Relaxed point defects in NbSb3O8 (P1)

Each is one defect in a periodic cell, named by the atoms that it adds and removes. Nearby atoms may have rearranged, and its site needn't be the most stable one. Unless it was free, the lattice is the bulk crystal's, which may come from another functional.

W in place of one Sb atom (Nb16O128Sb47W, charge -2, atomic moments summing to 0.8 μB), loosely relaxed in r2SCAN:
192
Lattice="0.0188 -11.0179 -0.0069 9.7878 5.5059 0.0039 -0.0029 -0.0306 23.7353" pbc="T T T"
Nb 0.013 -5.506 0.005
O 1.023 -7.051 0.507
O 5.921 -7.058 0.465
O 6.358 -4.27 0.523
O 1.015 -1.541 0.508
O 5.913 -1.54 0.472
O 6.355 1.235 0.512
O 1.467 -9.778 0.555
O 1.453 -4.268 0.564
O 8.105 3.064 1.748
O 3.225 -7.949 1.759
O 4.108 -5.206 1.768
O 9.005 -5.2 1.771
O 3.221 -2.43 1.764
O 8.118 -2.433 1.758
O 4.106 0.31 1.767
O 8.986 0.313 1.781
Sb 2.654 -6.012 2.945
Sb 7.55 -6.014 2.94
Sb 4.655 -3.269 2.938
Sb 9.552 -3.272 2.923
Sb 2.658 -0.523 2.925
Sb 4.645 2.233 2.914
Sb 9.537 2.233 2.905
Sb 7.55 -0.535 2.963
O 4.066 -7.03 3.964
O 3.248 -4.269 3.987
O 8.146 -4.268 3.973
O 4.059 -1.514 3.979
O 8.971 -1.52 3.99
O 3.25 1.236 3.996
O 8.148 1.234 3.991
O 8.941 3.986 3.981
O 6.418 -5.859 5.133
O 5.801 -3.092 5.137
O 5.814 2.404 5.146
O 0.926 -8.625 5.177
O 1.532 -5.884 5.191
O 0.917 -3.109 5.167
O 1.504 -0.364 5.18
O 6.404 -0.359 5.173
Nb 2.386 -9.592 5.887
Nb 4.937 -6.819 5.876
Nb 2.358 -4.084 5.927
Nb 7.247 -4.072 5.894
Nb 0.023 -1.329 5.893
Nb 4.932 -1.329 5.921
Nb 7.262 1.434 5.882
Nb 0.058 -6.839 5.951
O 3.47 -8.178 6.426
O 3.899 -5.392 6.415
O 8.767 -5.414 6.421
O 3.458 -2.663 6.448
O 8.345 -2.659 6.415
O 3.854 0.088 6.46
O 8.773 0.096 6.451
O 8.348 2.84 6.453
O 5.744 -7.233 7.631
O 1.604 -10.037 7.705
O 0.773 -7.316 7.739
O 1.625 -4.507 7.698
O 6.486 -4.432 7.655
O 0.812 -1.763 7.696
O 5.72 -1.712 7.7
O 6.501 1.01 7.674
Sb 0.127 -9.184 8.843
Sb 7.129 -6.384 8.876
Sb 0.227 -3.694 8.899
Sb 5.077 -3.642 8.949
Sb 2.193 -0.872 8.858
Sb 7.116 -0.858 8.889
Sb 5.11 1.903 8.863
Sb 2.281 -6.538 9.046
O 5.691 -5.371 9.829
O 6.535 2.899 9.837
O 1.684 -2.709 9.932
O 0.7 0.016 9.917
O 5.71 0.152 9.927
O 1.538 -8.269 9.962
O 0.819 -5.471 9.961
O 6.51 -2.615 9.994
O 3.163 -6.704 11.033
O 8.769 -3.989 11.087
O 3.472 -1.219 11.146
O 8.363 -1.21 11.107
O 8.889 1.53 11.084
O 3.889 1.654 11.149
O 3.923 -3.989 11.158
O 8.185 4.323 11.252
Sb 2.465 -2.817 11.835
Sb 9.737 5.439 11.83
Sb 2.396 -8.313 11.884
Sb 0.013 -5.565 11.857
Sb 4.94 -5.631 11.909
Sb 7.385 -2.777 11.876
Sb 4.829 -0.022 11.901
Sb 7.395 2.578 11.918
O 1.409 -9.88 12.418
O 0.997 -1.609 12.394
O 0.948 -7.121 12.55
O 1.444 -4.355 12.488
O 6.325 -4.235 12.536
O 6.047 -1.482 12.621
O 8.274 -2.535 13.627
O 3.231 -2.448 13.629
O 8.853 0.301 13.578
O 3.159 -8.058 13.713
O 9.085 -5.25 13.655
O 3.984 -5.17 13.731
O 3.893 0.479 13.679
O 8.321 3.082 13.696
O 5.603 -7.611 13.922
O 6.102 1.039 14.507
Sb 4.635 -3.404 14.745
Sb 2.62 -6.172 14.839
Sb 7.668 -6.161 14.78
Sb 9.675 -3.362 14.817
Sb 7.52 -0.687 14.823
W 4.774 2.152 14.833
Sb 2.615 -0.532 14.901
Sb 9.658 2.13 14.852
O 4.018 -7.151 15.927
O 3.223 -4.316 15.919
O 8.232 -4.316 15.9
O 4.053 -1.551 15.887
O 9.129 -1.606 15.888
O 8.278 1.101 15.915
O 9.068 3.921 15.896
O 3.303 1.183 15.965
O 5.832 2.398 16.728
O 6.415 -5.853 17.1
O 0.988 -3.086 17.136
O 5.916 -3.091 17.094
O 1.493 -0.324 17.145
O 6.375 -0.339 17.106
O 1.075 -8.583 17.152
O 1.509 -5.831 17.17
Sb 7.36 -4.222 17.727
Sb 7.306 1.287 17.659
Nb 4.899 -6.939 17.763
Sb 2.431 -4.213 17.766
Nb 4.887 -1.484 17.757
Nb 9.782 -1.452 17.787
Sb 2.469 1.285 17.792
Nb 9.786 4.05 17.831
O 3.903 -5.449 18.318
O 8.258 2.842 18.296
O 3.595 -8.273 18.441
O 8.79 -5.43 18.362
O 3.48 -2.725 18.407
O 8.369 -2.707 18.391
O 3.878 0.033 18.391
O 8.747 0.077 18.35
O 5.777 -7.303 19.528
O 6.568 -4.529 19.549
O 6.505 1.02 19.483
O 1.711 -10.025 19.605
O 0.815 -7.281 19.631
O 1.703 -4.52 19.604
O 0.79 -1.769 19.623
O 5.716 -1.778 19.589
Sb 0.247 -9.152 20.7
Sb 7.17 -6.386 20.729
Sb 0.233 -3.691 20.742
Sb 5.149 -3.645 20.691
Sb 7.126 -0.87 20.706
Sb 5.118 1.886 20.665
Sb 2.263 -6.412 20.757
Sb 2.247 -0.895 20.766
O 5.697 0.097 21.748
O 1.659 -8.193 21.818
O 0.843 -5.428 21.803
O 5.72 -5.437 21.762
O 1.639 -2.693 21.821
O 6.581 -2.681 21.782
O 0.826 0.085 21.803
O 6.57 2.824 21.77
O 3.404 -6.662 23.013
O 3.905 -3.914 22.993
O 8.82 -3.905 22.999
O 3.397 -1.158 23.009
O 8.311 -1.148 23.016
O 3.892 1.594 23.001
O 8.821 1.602 22.981
O 8.298 4.359 23.005
Sb 7.378 2.738 23.646
Nb 0.026 -11.034 23.721
Sb 2.49 -8.284 23.671
Nb 4.91 -5.527 23.718
Sb 2.479 -2.776 23.674
Sb 7.384 -2.768 23.657
Nb 4.905 -0.012 23.702

Ge in place of one Sb atom (GeNb16O128Sb47, charge +1), loosely relaxed in r2SCAN:
192
Lattice="0.0188 -11.0179 -0.0069 9.7878 5.5059 0.0039 -0.0029 -0.0306 23.7353" pbc="T T T"
Sb 2.612 -8.215 0.012
Nb 0.091 -5.472 0.031
Nb 5.005 -5.476 0.007
Nb 4.991 -0.002 0.044
O 6.58 -4.292 0.396
O 1.44 -9.685 0.529
O 1.141 -6.982 0.526
O 6.006 -7.024 0.535
O 1.077 -1.469 0.457
O 6.027 -1.55 0.461
O 1.513 -4.203 0.567
O 6.437 1.24 0.573
O 8.264 -2.438 1.647
O 9.012 -5.148 1.725
O 3.296 -7.938 1.844
O 4.214 -5.167 1.812
O 3.252 -2.401 1.792
O 4.169 0.306 1.833
O 9.047 0.336 1.813
O 8.189 3.109 1.77
Sb 7.597 -6.03 2.935
Sb 9.591 -3.298 2.901
Sb 7.604 -0.527 2.943
Sb 2.741 -6.004 2.962
Sb 4.695 -3.236 2.964
Sb 2.694 -0.501 2.971
Sb 4.715 2.231 3.02
Sb 9.575 2.228 2.958
O 4.113 -7.022 4.042
O 3.313 -4.256 4.041
O 8.165 -4.263 3.99
O 4.064 -1.515 4.044
O 8.999 -1.536 3.985
O 8.144 1.237 4.013
O 8.987 4.007 4.011
O 3.295 1.236 4.061
O 0.956 -8.623 5.229
O 1.544 -5.872 5.219
O 6.44 -5.883 5.222
O 0.937 -3.111 5.224
O 5.823 -3.115 5.21
O 1.538 -0.368 5.239
O 6.412 -0.37 5.218
O 5.809 2.384 5.229
Nb 2.41 -9.586 5.943
Nb 0.058 -6.841 5.916
Nb 2.393 -4.079 5.935
Nb 7.288 -4.083 5.911
Nb 0.045 -1.316 5.933
Nb 7.28 1.418 5.935
Nb 4.958 -6.824 5.956
Nb 4.938 -1.32 5.954
O 3.487 -8.177 6.511
O 3.896 -5.415 6.52
O 8.794 -5.411 6.486
O 3.474 -2.674 6.512
O 8.368 -2.673 6.47
O 3.889 0.092 6.538
O 8.778 0.081 6.476
O 8.359 2.833 6.477
O 0.813 -7.27 7.741
O 1.609 -4.509 7.748
O 6.515 -4.511 7.735
O 1.623 -10.02 7.755
O 5.736 -7.281 7.756
O 0.801 -1.76 7.755
O 5.723 -1.771 7.754
O 6.509 0.991 7.753
Sb 0.189 -9.131 8.886
Sb 2.214 -6.375 8.925
Sb 7.129 -6.376 8.939
Sb 0.18 -3.624 8.892
Sb 5.087 -3.628 8.881
Sb 2.21 -0.867 8.931
Sb 7.117 -0.868 8.941
Sb 5.079 1.88 8.896
O 1.621 -8.179 9.976
O 0.748 -5.427 9.976
O 5.655 -5.428 9.975
O 1.613 -2.671 9.981
O 6.518 -2.676 9.978
O 0.745 0.087 9.984
O 5.643 0.078 9.983
O 6.517 2.833 9.983
O 3.394 -6.711 11.146
O 3.855 -3.957 11.157
O 8.748 -3.958 11.155
O 3.383 -1.201 11.159
O 8.281 -1.203 11.162
O 3.84 1.547 11.16
O 8.743 1.55 11.16
O 8.269 4.31 11.167
Sb 2.411 -8.304 11.858
Sb 4.841 -5.547 11.861
Sb 9.742 -5.545 11.857
Sb 2.398 -2.797 11.863
Sb 7.289 -2.8 11.859
Sb 4.833 -0.038 11.871
Sb 9.733 -0.037 11.867
Sb 7.286 2.706 11.869
O 1.376 -9.832 12.5
O 0.972 -7.086 12.481
O 5.856 -7.101 12.471
O 1.381 -4.338 12.488
O 6.285 -4.349 12.49
O 0.955 -1.576 12.48
O 5.851 -1.589 12.486
O 6.281 1.156 12.493
O 3.178 -8.028 13.666
O 4.039 -5.294 13.664
O 8.956 -5.267 13.672
O 3.152 -2.518 13.67
O 8.077 -2.52 13.661
O 4.042 0.227 13.674
O 8.957 0.221 13.68
O 8.063 2.984 13.666
Sb 2.599 -6.188 14.777
Sb 7.476 -6.17 14.806
Sb 4.607 -3.375 14.848
Sb 9.512 -3.422 14.772
Sb 2.584 -0.641 14.79
Sb 7.489 -0.626 14.806
Sb 9.535 2.145 14.828
Sb 4.628 2.143 14.865
O 4.008 -7.133 15.884
O 3.168 -4.377 15.891
O 8.068 -4.358 15.857
O 3.986 -1.612 15.878
O 8.891 -1.613 15.923
O 8.096 1.149 15.89
O 3.182 1.159 15.906
O 8.898 3.897 15.879
O 0.917 -8.626 17.14
O 6.293 -5.871 17.051
O 0.919 -3.127 17.065
O 5.787 -3.115 17.06
O 1.397 -0.343 17.14
O 6.269 -0.333 17.093
O 5.813 2.403 17.074
O 1.4 -5.93 17.27
Sb 7.219 -4.269 17.715
Sb 7.242 1.258 17.746
Nb 4.824 -7.001 17.828
Sb 2.343 -4.264 17.753
Nb 9.638 -1.561 17.793
Nb 4.802 -1.489 17.804
Sb 2.338 1.264 17.77
Nb 9.705 4.014 17.811
O 3.821 -5.455 18.337
O 8.663 -5.497 18.292
O 3.385 -8.238 18.405
O 8.213 -2.759 18.382
O 3.374 -2.738 18.386
O 3.75 0.034 18.383
O 8.652 -0.005 18.368
O 8.294 2.752 18.386
O 6.486 -4.557 19.549
O 1.519 -10.027 19.617
O 5.688 -7.277 19.591
O 1.574 -4.567 19.587
O 0.762 -1.783 19.608
O 5.649 -1.753 19.576
O 6.472 0.983 19.572
O 0.514 -7.54 19.908
Sb 2.128 -6.427 20.679
Sb 7.137 -6.371 20.688
Sb 2.235 -0.899 20.665
Sb 7.115 -0.842 20.654
Sb 5.103 -3.66 20.751
Sb 0.206 -3.642 20.8
Sb 5.1 1.852 20.823
Ge 0.612 -9.166 21.003
O 6.574 -2.659 21.744
O 0.87 -5.393 21.836
O 5.716 -5.425 21.766
O 1.697 -2.666 21.808
O 0.879 0.132 21.773
O 5.731 0.102 21.81
O 6.579 2.836 21.822
O 1.838 -8.208 21.886
O 9.006 -3.804 22.499
O 4.02 -3.862 23.042
O 3.473 -1.121 23.044
O 8.405 -1.1 22.985
O 8.892 1.656 23.026
O 8.347 4.404 23.024
O 3.523 -6.631 23.067
O 4.004 1.628 23.08
Sb 7.503 -2.741 23.53
Sb 2.563 -2.741 23.667
Nb 0.055 -0.016 23.712
Sb 7.427 2.755 23.676

Ge in place of one Sb atom (GeNb16O128Sb47, atomic moments summing to 0.8 μB), loosely relaxed in r2SCAN:
192
Lattice="0.0188 -11.0179 -0.0069 9.7878 5.5059 0.0039 -0.0029 -0.0306 23.7353" pbc="T T T"
Nb 0.018 -5.485 -0.005
Nb 4.913 -5.488 0.004
Nb 4.909 0.014 0.011
O 1.039 -7.03 0.5
O 5.939 -7.025 0.516
O 1.027 -1.515 0.504
O 5.936 -1.519 0.528
O 1.462 -9.759 0.556
O 1.444 -4.244 0.56
O 6.339 -4.247 0.57
O 6.335 1.265 0.585
O 3.236 -7.944 1.779
O 4.097 -5.196 1.807
O 9.012 -5.197 1.795
O 3.219 -2.434 1.784
O 8.13 -2.439 1.786
O 4.092 0.315 1.813
O 8.996 0.311 1.811
O 8.121 3.075 1.79
Sb 7.576 -6.06 2.944
Sb 4.636 -3.309 2.936
Sb 9.547 -3.319 2.933
Sb 4.633 2.199 2.943
Sb 9.536 2.197 2.947
Sb 2.661 -6.061 2.961
Sb 2.651 -0.55 2.959
Sb 7.558 -0.553 2.961
O 4.055 -7.054 4.03
O 3.25 -4.297 4.038
O 8.158 -4.3 4.035
O 4.045 -1.545 4.031
O 8.951 -1.548 4.031
O 3.242 1.212 4.041
O 8.144 1.212 4.043
O 8.941 3.963 4.035
O 0.933 -8.635 5.23
O 1.499 -5.89 5.241
O 6.397 -5.891 5.243
O 0.921 -3.127 5.234
O 5.824 -3.125 5.231
O 1.49 -0.382 5.245
O 6.388 -0.381 5.245
O 5.812 2.382 5.239
Nb 2.384 -9.613 5.927
Nb 0.018 -6.86 5.934
Nb 4.919 -6.86 5.938
Nb 2.373 -4.105 5.932
Nb 7.273 -4.107 5.927
Nb 4.909 -1.35 5.939
Nb 0.011 -1.349 5.94
Nb 7.263 1.403 5.937
O 3.478 -8.223 6.52
O 3.851 -5.459 6.521
O 8.752 -5.461 6.522
O 3.47 -2.716 6.52
O 8.368 -2.717 6.52
O 3.843 0.05 6.524
O 8.741 0.048 6.524
O 8.359 2.793 6.527
O 1.608 -10.036 7.754
O 0.817 -7.28 7.755
O 5.713 -7.281 7.759
O 1.597 -4.523 7.758
O 6.495 -4.523 7.754
O 0.812 -1.77 7.761
O 5.704 -1.77 7.761
O 6.482 0.984 7.762
Sb 0.199 -9.125 8.907
Sb 2.219 -6.364 8.908
Sb 7.118 -6.367 8.915
Sb 0.193 -3.609 8.917
Sb 5.088 -3.612 8.906
Sb 2.213 -0.855 8.919
Sb 7.106 -0.854 8.921
Sb 5.078 1.893 8.92
O 1.651 -8.178 9.982
O 0.767 -5.423 9.985
O 5.664 -5.42 9.986
O 1.646 -2.665 9.993
O 6.535 -2.667 9.987
O 0.759 0.087 9.993
O 5.655 0.088 10.002
O 6.529 2.838 9.992
O 3.413 -6.677 11.179
O 3.899 -3.919 11.188
O 8.79 -3.937 11.165
O 3.402 -1.165 11.196
O 8.305 -1.178 11.171
O 3.884 1.579 11.192
O 8.78 1.572 11.177
O 8.291 4.33 11.175
Sb 2.435 -8.283 11.861
Sb 4.883 -5.524 11.869
Sb 9.771 -5.534 11.87
Sb 2.427 -2.768 11.882
Sb 7.328 -2.778 11.863
Sb 4.868 -0.018 11.891
Sb 9.771 -0.024 11.869
Sb 7.316 2.731 11.874
O 1.426 -9.831 12.498
O 0.987 -7.084 12.493
O 5.88 -7.086 12.489
O 1.433 -4.332 12.494
O 6.332 -4.329 12.495
O 0.963 -1.579 12.497
O 5.877 -1.575 12.508
O 6.312 1.181 12.516
O 3.213 -8.001 13.673
O 8.99 -5.262 13.678
O 4.115 -5.235 13.686
O 3.185 -2.48 13.7
O 8.121 -2.514 13.659
O 9.001 0.244 13.676
O 4.08 0.273 13.714
O 8.085 2.995 13.678
Sb 2.669 -6.124 14.812
Sb 7.516 -6.141 14.842
Sb 9.577 -3.392 14.789
Sb 4.668 -3.308 14.841
Sb 7.561 -0.635 14.819
Sb 9.578 2.167 14.806
Sb 2.624 -0.567 14.916
Sb 4.628 2.147 14.857
O 4.089 -7.106 15.843
O 8.141 -4.352 15.864
O 3.274 -4.343 15.873
O 4.053 -1.589 15.88
O 8.986 -1.621 15.859
O 8.182 1.146 15.88
O 3.212 1.178 15.905
O 8.951 3.912 15.874
O 1.47 -5.83 17.04
O 1.033 -3.056 17.032
O 5.874 -3.081 16.987
O 5.943 2.419 17.011
O 1.071 -8.619 17.141
O 6.358 -5.86 17.064
O 1.474 -0.28 17.059
O 6.367 -0.333 17.102
Sb 2.414 -4.235 17.73
Sb 7.272 -4.243 17.714
Ge 2.391 1.262 17.734
Sb 7.354 1.264 17.742
Nb 4.851 -7.053 17.828
Nb 0.028 -7.048 17.762
Nb 0.014 -1.428 17.778
Nb 4.868 -1.42 17.838
O 3.774 0.04 18.238
O 3.506 -8.344 18.26
O 3.829 -5.506 18.301
O 8.738 -5.462 18.306
O 8.351 -2.75 18.344
O 8.762 0.008 18.324
O 3.501 -2.761 18.371
O 8.407 2.766 18.371
O 1.707 -10.039 19.5
O 0.838 -7.27 19.594
O 5.715 -7.291 19.598
O 1.653 -4.518 19.557
O 6.525 -4.525 19.556
O 0.84 -1.75 19.575
O 5.713 -1.754 19.607
O 6.556 0.982 19.57
Sb 0.293 -9.152 20.637
Sb 7.142 -6.38 20.743
Sb 0.249 -3.619 20.712
Sb 5.124 -3.642 20.735
Sb 7.163 -0.875 20.75
Sb 2.26 -0.829 20.69
Sb 5.128 1.84 20.743
Sb 2.249 -6.374 20.757
O 1.684 -8.184 21.793
O 0.823 -5.403 21.794
O 5.72 -5.412 21.798
O 1.678 -2.66 21.793
O 6.556 -2.674 21.814
O 0.838 0.104 21.777
O 5.737 0.096 21.811
O 6.54 2.837 21.819
O 3.421 -6.654 23.03
O 3.907 -3.903 23.013
O 8.798 -3.913 23.013
O 3.429 -1.144 23.049
O 8.309 -1.149 23.035
O 3.912 1.608 23.01
O 8.789 1.598 23.015
O 8.301 4.357 23.033
Nb 0.029 -11.019 23.698
Sb 2.493 -8.275 23.667
Sb 2.475 -2.755 23.666
Sb 7.38 -2.766 23.68
Sb 7.369 2.744 23.685

Ge in place of one Sb atom (GeNb16O128Sb47, charge +3), loosely relaxed in r2SCAN:
192
Lattice="0.0188 -11.0179 -0.0069 9.7878 5.5059 0.0039 -0.0029 -0.0306 23.7353" pbc="T T T"
Nb 4.888 -5.543 0.023
Nb 4.873 -0.015 0.007
Nb 9.778 -0.035 0.052
Nb 9.766 5.464 0.06
O 5.883 -1.579 0.449
O 0.993 -7.092 0.52
O 5.893 -7.103 0.45
O 6.331 -4.308 0.5
O 0.993 -1.588 0.51
O 6.327 1.196 0.494
O 1.438 -9.82 0.553
O 1.437 -4.309 0.55
O 3.219 -7.973 1.782
O 4.087 -5.228 1.789
O 8.962 -5.226 1.806
O 3.218 -2.464 1.772
O 8.085 -2.465 1.778
O 4.079 0.281 1.781
O 8.951 0.286 1.804
O 8.079 3.039 1.768
Sb 4.649 -3.295 2.946
Sb 9.526 -3.298 2.933
Sb 4.642 2.215 2.948
Sb 9.514 2.21 2.931
Sb 2.655 -6.058 2.986
Sb 7.531 -6.057 3.006
Sb 2.651 -0.553 2.977
Sb 7.52 -0.544 3.014
O 4.067 -7.064 4.021
O 3.276 -4.306 4.035
O 8.16 -4.307 4.04
O 4.058 -1.553 4.024
O 8.938 -1.554 4.031
O 3.272 1.199 4.036
O 8.151 1.203 4.046
O 8.926 3.95 4.033
O 0.97 -8.598 5.21
O 1.501 -5.859 5.227
O 6.402 -5.861 5.226
O 0.961 -3.09 5.223
O 5.862 -3.09 5.219
O 6.391 -0.351 5.236
O 1.482 -0.345 5.22
O 5.854 2.413 5.218
Nb 2.404 -9.594 5.912
Nb 4.944 -6.851 5.945
Nb 0.043 -6.845 5.942
Nb 2.396 -4.086 5.927
Nb 7.294 -4.084 5.937
Nb 0.034 -1.337 5.939
Nb 7.285 1.425 5.947
Nb 4.934 -1.341 5.955
O 3.53 -8.236 6.518
O 3.843 -5.475 6.516
O 8.737 -5.476 6.52
O 3.529 -2.729 6.527
O 8.423 -2.725 6.534
O 3.819 0.027 6.527
O 8.733 0.038 6.521
O 8.412 2.785 6.549
O 1.626 -9.998 7.753
O 0.87 -7.237 7.762
O 5.757 -7.241 7.76
O 1.631 -4.489 7.762
O 6.51 -4.482 7.763
O 0.878 -1.713 7.76
O 5.745 -1.72 7.78
O 6.498 1.014 7.773
Sb 0.252 -9.058 8.939
Sb 2.283 -6.311 8.886
Sb 7.163 -6.298 8.88
Sb 5.119 -3.557 8.944
Sb 0.266 -3.54 8.946
Sb 2.266 -0.761 8.88
Sb 7.148 -0.786 8.922
Sb 5.127 1.937 8.962
O 1.728 -8.125 10.004
O 0.86 -5.36 10.002
O 5.736 -5.351 10.005
O 1.738 -2.586 10.007
O 6.566 -2.589 10.035
O 0.842 0.166 10.015
O 6.591 2.906 10.002
O 5.747 0.169 10.064
O 3.512 -6.636 11.206
O 3.972 -3.86 11.19
O 8.883 -3.86 11.219
O 8.406 -1.127 11.207
O 8.883 1.643 11.191
O 4.002 1.657 11.241
O 8.402 4.404 11.18
O 3.525 -1.053 11.335
Sb 7.41 2.814 11.849
Sb 0.085 -10.972 11.88
Sb 2.531 -8.235 11.875
Sb 0.084 -5.469 11.862
Sb 4.962 -5.463 11.879
Sb 2.515 -2.697 11.88
Sb 7.402 -2.715 11.873
Sb 4.994 0.111 11.981
O 1.537 -9.78 12.544
O 1.118 -7.006 12.539
O 6.028 -6.967 12.527
O 1.503 -4.252 12.537
O 6.377 -4.229 12.536
O 1.056 -1.513 12.532
O 6.037 -1.425 12.637
O 6.461 1.274 12.566
O 3.378 -7.998 13.697
O 4.16 -5.21 13.687
O 9.071 -5.19 13.71
O 8.194 -2.452 13.7
O 3.292 -2.44 13.688
O 9.058 0.29 13.684
O 8.188 3.082 13.667
O 4.344 0.495 13.949
Sb 2.671 -6.103 14.721
Sb 7.61 -0.661 14.738
Sb 7.603 -6.132 14.757
Sb 2.696 -0.61 14.796
Sb 9.583 2.18 14.846
Sb 4.706 -3.341 14.883
Sb 9.602 -3.34 14.932
Ge 4.297 2.177 15.084
O 4.035 -7.135 15.823
O 8.113 1.135 15.771
O 8.994 3.916 15.818
O 3.229 -4.352 15.869
O 8.134 -4.346 15.872
O 4.02 -1.615 15.906
O 8.969 -1.605 15.861
O 3.069 1.193 15.931
O 5.691 2.286 16.522
O 6.312 -0.439 16.915
O 0.889 -8.657 17.037
O 6.356 -5.921 17.005
O 0.902 -3.16 16.988
O 5.802 -3.171 17.041
O 1.434 -5.908 17.079
O 1.393 -0.396 17.091
Sb 7.161 1.212 17.57
Sb 2.336 -4.281 17.715
Sb 7.249 -4.274 17.727
Nb 4.843 -6.989 17.772
Nb 4.811 -1.517 17.842
Sb 2.287 1.227 17.797
Nb 9.724 -1.469 17.891
Nb 9.703 3.991 17.851
O 8.157 2.77 18.149
O 8.649 0.049 18.225
O 3.482 -8.311 18.284
O 3.84 -5.502 18.253
O 8.699 -5.495 18.302
O 3.404 -2.779 18.341
O 8.29 -2.747 18.331
O 3.784 0.012 18.291
O 6.386 0.951 19.381
O 5.735 -7.347 19.481
O 6.489 -4.592 19.534
O 1.613 -10.053 19.605
O 0.775 -7.288 19.606
O 1.629 -4.57 19.553
O 0.734 -1.818 19.578
O 5.69 -1.811 19.567
Sb 7.124 -6.444 20.739
Sb 5.081 1.806 20.694
Sb 0.167 -9.237 20.821
Sb 2.244 -6.461 20.809
Sb 0.185 -3.764 20.773
Sb 5.091 -3.727 20.76
Sb 2.201 -0.959 20.809
Sb 7.105 -0.944 20.762
O 5.664 0.061 21.728
O 1.619 -8.232 21.826
O 0.813 -5.47 21.804
O 5.67 -5.489 21.752
O 1.6 -2.736 21.811
O 6.557 -2.731 21.775
O 0.771 0.036 21.811
O 6.543 2.771 21.75
O 3.36 -6.69 23.003
O 3.893 -3.952 22.96
O 8.814 -3.938 22.99
O 3.354 -1.189 22.975
O 8.282 -1.182 22.987
O 3.868 1.559 22.982
O 8.807 1.565 22.976
O 8.265 4.329 22.996
Sb 2.473 -8.321 23.69
Sb 2.474 -2.816 23.677
Sb 7.375 -2.802 23.669
Sb 7.368 2.698 23.652
